Relaxed structures: I4/mmm In(101) on Pm-3m BaSnO3(110)

10 cells of In(101) on 4 of BaSnO3(110), with [10-1] along [1-10]; the film is strained by +1.2% and −0.2% in the plane and −0.6% along its normal. The learned potential PET-MAD placed the film on the substrate, for up to three pairs of terminations. DFT then relaxed up to 6 Å on each side of the interface, with the rest of the substrate held and the rest of the film rigid, and the same atoms of each slab alone.

The interface (Ba28In50O84Sn28), relaxed in r2SCAN+rVV10:
190
Lattice="0 5.8312 0 -16.4931 0 0 0 0 46.08" pbc="T T F"
O -14.431 4.471 6.816
O -10.307 4.471 6.816
O -6.184 4.471 6.816
O -2.061 4.471 6.816
Ba -12.369 5.684 7.825
Ba -8.245 5.684 7.825
Ba -4.122 5.684 7.825
Ba 0.001 5.684 7.825
O -12.369 2.621 7.968
O -8.245 2.621 7.968
O -4.122 2.621 7.968
O 0.001 2.621 7.968
Sn -14.43 2.974 8.065
Sn -10.307 2.974 8.065
Sn -6.183 2.974 8.065
Sn -2.06 2.974 8.065
O -14.431 1.304 9.264
O -10.308 1.304 9.264
O -6.185 1.304 9.264
O -2.061 1.304 9.264
O -14.435 4.23 9.636
O -10.312 4.23 9.636
O -6.188 4.23 9.636
O -2.065 4.23 9.636
O -12.37 0.017 10.895
O -8.247 0.017 10.895
O -4.124 0.017 10.895
O -0.001 0.017 10.895
Ba -12.372 2.889 10.946
Ba -8.249 2.889 10.946
Ba -4.126 2.889 10.946
Ba -0.003 2.889 10.946
Sn -14.432 5.826 10.899
Sn -10.309 5.826 10.899
Sn -6.185 5.826 10.899
Sn -2.062 5.826 10.899
O -14.431 1.458 12.368
O -10.308 1.458 12.368
O -6.185 1.458 12.368
O -2.062 1.458 12.368
O -14.431 4.373 12.368
O -10.308 4.373 12.368
O -6.185 4.373 12.368
O -2.062 4.373 12.368
Ba -12.37 0 13.826
Ba -8.246 0 13.826
Ba -4.123 0 13.826
Ba 0 0 13.826
Sn -14.431 2.916 13.826
O -12.37 2.916 13.826
Sn -10.308 2.916 13.826
O -8.246 2.916 13.826
Sn -6.185 2.916 13.826
O -4.123 2.916 13.826
Sn -2.062 2.916 13.826
O 0 2.916 13.826
O -14.431 1.458 15.284
O -10.308 1.458 15.284
O -6.185 1.458 15.284
O -2.062 1.458 15.284
O -14.431 4.373 15.284
O -10.308 4.373 15.284
O -6.185 4.373 15.284
O -2.062 4.373 15.284
Sn -14.431 0 16.742
O -12.37 0 16.742
Sn -10.308 0 16.742
O -8.246 0 16.742
Sn -6.185 0 16.742
O -4.123 0 16.742
Sn -2.062 0 16.742
O 0 0 16.742
Ba -12.37 2.916 16.742
Ba -8.246 2.916 16.742
Ba -4.123 2.916 16.742
Ba 0 2.916 16.742
O -14.431 1.458 18.2
O -10.308 1.458 18.2
O -6.185 1.458 18.2
O -2.062 1.458 18.2
O -14.431 4.373 18.2
O -10.308 4.373 18.2
O -6.185 4.373 18.2
O -2.062 4.373 18.2
Ba -12.37 0 19.657
Ba -8.246 0 19.657
Ba -4.123 0 19.657
Ba 0 0 19.657
Sn -14.431 2.916 19.657
O -12.37 2.916 19.657
Sn -10.308 2.916 19.657
O -8.246 2.916 19.657
Sn -6.185 2.916 19.657
O -4.123 2.916 19.657
Sn -2.062 2.916 19.657
O 0 2.916 19.657
O -14.431 1.458 21.115
O -10.308 1.458 21.115
O -6.185 1.458 21.115
O -2.062 1.458 21.115
O -14.431 4.373 21.115
O -10.308 4.373 21.115
O -6.185 4.373 21.115
O -2.062 4.373 21.115
O -16.487 0.03 22.559
Sn -14.436 0.004 22.552
O -12.366 0 22.607
Ba -12.357 2.903 22.563
Ba -8.249 2.91 22.579
Ba -4.108 2.899 22.575
Ba -0.031 2.896 22.563
Sn -10.309 5.82 22.573
O -8.256 5.824 22.572
Sn -6.193 5.819 22.567
O -4.131 5.801 22.613
Sn -2.053 5.815 22.575
O -14.466 4.314 23.906
O -1.963 4.295 23.985
O -6.28 4.358 24.032
O -14.419 1.382 24.12
O -10.257 1.419 24.078
O -6.246 1.423 24.072
O -2.072 1.388 24.084
O -10.307 4.332 24.051
O -4.13 3.021 25.303
Ba -8.243 0.024 25.386
Sn -14.446 3.015 25.441
Ba -12.356 5.818 25.422
Ba -4.104 5.803 25.38
Ba -0.024 5.824 25.407
O -12.432 2.829 25.46
O -16.442 2.737 25.602
Sn -10.356 2.925 25.603
Sn -6.138 2.942 25.556
Sn -2.071 2.951 25.602
O -8.238 2.959 25.737
O -14.416 4.641 26.656
O -2.042 4.72 26.718
O -10.288 4.58 26.917
O -6.245 4.554 26.929
In -8.159 3.655 28.058
In -10.221 1.341 28.319
In -5.974 1.357 28.297
In -2.893 1.788 28.36
In -14.727 4.567 28.741
In -16.334 1.775 28.849
In -11.432 4.317 28.821
In -4.915 4.337 28.771
In -1.47 4.651 28.753
In -13.222 1.613 28.923
In -8.123 0.09 30.285
In -6.576 3.096 31.334
In -1.731 0.313 31.438
In -9.701 3.153 31.368
In -3.205 3.162 31.393
In -5.075 0.247 31.463
In -14.748 0.304 31.514
In -11.203 0.318 31.478
In -16.407 3.303 31.631
In -13.111 3.293 31.602
In -14.74 2.42 34.139
In -11.441 2.42 34.139
In -8.143 2.42 34.139
In -4.844 2.42 34.139
In -1.545 2.42 34.139
In -16.389 5.336 34.139
In -13.091 5.336 34.139
In -9.792 5.336 34.139
In -6.493 5.336 34.139
In -3.195 5.336 34.139
In -16.389 1.429 36.749
In -13.09 1.429 36.749
In -9.792 1.429 36.749
In -6.493 1.429 36.749
In -3.194 1.429 36.749
In -14.739 4.344 36.749
In -11.441 4.344 36.749
In -8.142 4.344 36.749
In -4.844 4.344 36.749
In -1.545 4.344 36.749
In -14.74 0.426 39.445
In -11.441 0.426 39.445
In -8.143 0.426 39.445
In -4.844 0.426 39.445
In -1.545 0.426 39.445
In -16.389 3.341 39.445
In -13.091 3.341 39.445
In -9.792 3.341 39.445
In -6.493 3.341 39.445
In -3.195 3.341 39.445

The strained slab of I4/mmm In(101) alone (In50), relaxed in r2SCAN+rVV10:
50
Lattice="0 5.8312 0 -16.4931 0 0 0 0 24" pbc="T T F"
In -13.099 1.297 6.648
In -14.753 4.212 6.646
In -11.453 4.212 6.645
In -16.4 1.296 6.652
In -9.799 1.292 6.651
In -6.502 1.297 6.655
In -3.206 1.305 6.656
In -8.155 4.206 6.659
In -4.856 4.219 6.657
In -1.558 4.215 6.659
In -14.749 0.283 9.384
In -11.452 0.292 9.384
In -8.156 0.299 9.387
In -4.857 0.295 9.389
In -1.556 0.287 9.388
In -16.394 3.197 9.387
In -13.101 3.205 9.382
In -9.809 3.211 9.387
In -6.507 3.212 9.388
In -3.205 3.206 9.39
In -14.753 2.224 11.99
In -11.454 2.224 11.99
In -8.155 2.224 11.99
In -4.857 2.224 11.99
In -1.558 2.224 11.99
In -16.402 5.139 11.99
In -13.103 5.139 11.99
In -9.805 5.139 11.99
In -6.506 5.139 11.99
In -3.208 5.139 11.99
In -16.401 1.232 14.6
In -13.103 1.232 14.6
In -9.804 1.232 14.6
In -6.506 1.232 14.6
In -3.207 1.232 14.6
In -14.752 4.148 14.6
In -11.453 4.148 14.6
In -8.155 4.148 14.6
In -4.856 4.148 14.6
In -1.558 4.148 14.6
In -14.752 0.229 17.296
In -11.454 0.229 17.296
In -8.155 0.229 17.296
In -4.857 0.229 17.296
In -1.558 0.229 17.296
In -16.402 3.145 17.296
In -13.103 3.145 17.296
In -9.804 3.145 17.296
In -6.506 3.145 17.296
In -3.207 3.145 17.296
